Relaxed structures: Ti4CoAg

In Ti4CoAg, every Ti atom was replaced by V, Zr or Hf. Each began in the structure of Ti4CoAg, and the atoms and the lattice relaxed within its symmetry.

Ti4CoAg (P4/mmm), spin-polarized, relaxed in LDA (VASP):
{"group": "P4/mmm", "cell": {"a": 2.899, "c": 10.494}, "sites": [["Ag", "1d", 0.5, 0.5, 0.5], ["Co", "1a", 0, 0, 0], ["Ti", "2g", 0, 0, 0.312], ["Ti", "2h", 0.5, 0.5, 0.1396]]}

Ti4CoAg (P4/mmm), spin-polarized, relaxed in rMS-RPBEl (VASP):
{"group": "P4/mmm", "cell": {"a": 2.978, "c": 10.721}, "sites": [["Ag", "1d", 0.5, 0.5, 0.5], ["Co", "1a", 0, 0, 0], ["Ti", "2g", 0, 0, 0.3143], ["Ti", "2h", 0.5, 0.5, 0.1405]]}

Ti4CoAg (P4/mmm), spin-polarized, relaxed in r2SCAN+rVV10 (our DFT code):
{"group": "P4/mmm", "cell": {"a": 2.959, "c": 10.686}, "sites": [["Ag", "1d", 0.5, 0.5, 0.5], ["Co", "1a", 0, 0, 0], ["Ti", "2g", 0, 0, 0.3132], ["Ti", "2h", 0.5, 0.5, 0.1405]]}

Ti4CoAg (P4/mmm), spin-polarized, relaxed in HSE06 (our DFT code):
{"group": "P4/mmm", "cell": {"a": 2.98, "c": 10.777}, "sites": [["Ag", "1d", 0.5, 0.5, 0.5], ["Co", "1a", 0, 0, 0], ["Ti", "2g", 0, 0, 0.3119], ["Ti", "2h", 0.5, 0.5, 0.1418]]}

V4CoAg (P4/mmm), unstable to distortion according to a learned potential, relaxed in PBEsol (our DFT code):
{"group": "P4/mmm", "cell": {"a": 2.564, "c": 11.926}, "sites": [["Ag", "1d", 0.5, 0.5, 0.5], ["Co", "1a", 0, 0, 0], ["V", "2g", 0, 0, 0.3126], ["V", "2h", 0.5, 0.5, 0.1422]]}

V4CoAg (P4/mmm), unstable to distortion according to a learned potential, relaxed in r2SCAN+rVV10 (our DFT code):
{"group": "P4/mmm", "cell": {"a": 2.57, "c": 12.005}, "sites": [["Ag", "1d", 0.5, 0.5, 0.5], ["Co", "1a", 0, 0, 0], ["V", "2g", 0, 0, 0.312], ["V", "2h", 0.5, 0.5, 0.1418]]}

V4CoAg (P4/mmm), unstable to distortion according to a learned potential, relaxed in HSE06 (our DFT code):
{"group": "P4/mmm", "cell": {"a": 2.555, "c": 12.129}, "sites": [["Ag", "1d", 0.5, 0.5, 0.5], ["Co", "1a", 0, 0, 0], ["V", "2g", 0, 0, 0.3094], ["V", "2h", 0.5, 0.5, 0.1412]]}

Zr4CoAg (P4/mmm), spin-polarized, relaxed in r2SCAN+rVV10 (our DFT code):
{"group": "P4/mmm", "cell": {"a": 3.215, "c": 11.468}, "sites": [["Ag", "1d", 0.5, 0.5, 0.5], ["Co", "1a", 0, 0, 0], ["Zr", "2g", 0, 0, 0.3272], ["Zr", "2h", 0.5, 0.5, 0.1409]]}

Zr4CoAg (P4/mmm), spin-polarized, relaxed in HSE06 (our DFT code):
{"group": "P4/mmm", "cell": {"a": 3.235, "c": 11.586}, "sites": [["Ag", "1d", 0.5, 0.5, 0.5], ["Co", "1a", 0, 0, 0], ["Zr", "2g", 0, 0, 0.326], ["Zr", "2h", 0.5, 0.5, 0.1427]]}

Hf4CoAg (P4/mmm), spin-polarized, relaxed in LDA (VASP):
{"group": "P4/mmm", "cell": {"a": 3.124, "c": 10.966}, "sites": [["Ag", "1d", 0.5, 0.5, 0.5], ["Co", "1a", 0, 0, 0], ["Hf", "2g", 0, 0, 0.3235], ["Hf", "2h", 0.5, 0.5, 0.1386]]}

Hf4CoAg (P4/mmm), spin-polarized, relaxed in rMS-RPBEl (VASP):
{"group": "P4/mmm", "cell": {"a": 3.175, "c": 11.281}, "sites": [["Ag", "1d", 0.5, 0.5, 0.5], ["Co", "1a", 0, 0, 0], ["Hf", "2g", 0, 0, 0.3239], ["Hf", "2h", 0.5, 0.5, 0.1413]]}

Hf4CoAg (P4/mmm), spin-polarized, relaxed in HSE06 (our DFT code):
{"group": "P4/mmm", "cell": {"a": 3.2, "c": 11.51}, "sites": [["Ag", "1d", 0.5, 0.5, 0.5], ["Co", "1a", 0, 0, 0], ["Hf", "2g", 0, 0, 0.3245], ["Hf", "2h", 0.5, 0.5, 0.1437]]}

V4CoAg (P4/mmm), held on the lattice of Ti4CoAg, spin-polarized, relaxed in r2SCAN (our DFT code):
{"group": "P4/mmm", "cell": {"a": 2.968, "c": 10.728}, "sites": [["Ag", "1d", 0.5, 0.5, 0.5], ["Co", "1a", 0, 0, 0], ["V", "2g", 0, 0, 0.2851], ["V", "2h", 0.5, 0.5, 0.1411]]}

V4CoAg (P4/mmm), held on the lattice of Ti4CoAg, spin-polarized, relaxed in PBEsol (our DFT code):
{"group": "P4/mmm", "cell": {"a": 2.931, "c": 10.631}, "sites": [["Ag", "1d", 0.5, 0.5, 0.5], ["Co", "1a", 0, 0, 0], ["V", "2g", 0, 0, 0.2857], ["V", "2h", 0.5, 0.5, 0.1395]]}

V4CoAg (P4/mmm), held on the lattice of Ti4CoAg, spin-polarized, relaxed in r2SCAN+rVV10 (our DFT code):
{"group": "P4/mmm", "cell": {"a": 2.959, "c": 10.686}, "sites": [["Ag", "1d", 0.5, 0.5, 0.5], ["Co", "1a", 0, 0, 0], ["V", "2g", 0, 0, 0.2868], ["V", "2h", 0.5, 0.5, 0.1415]]}
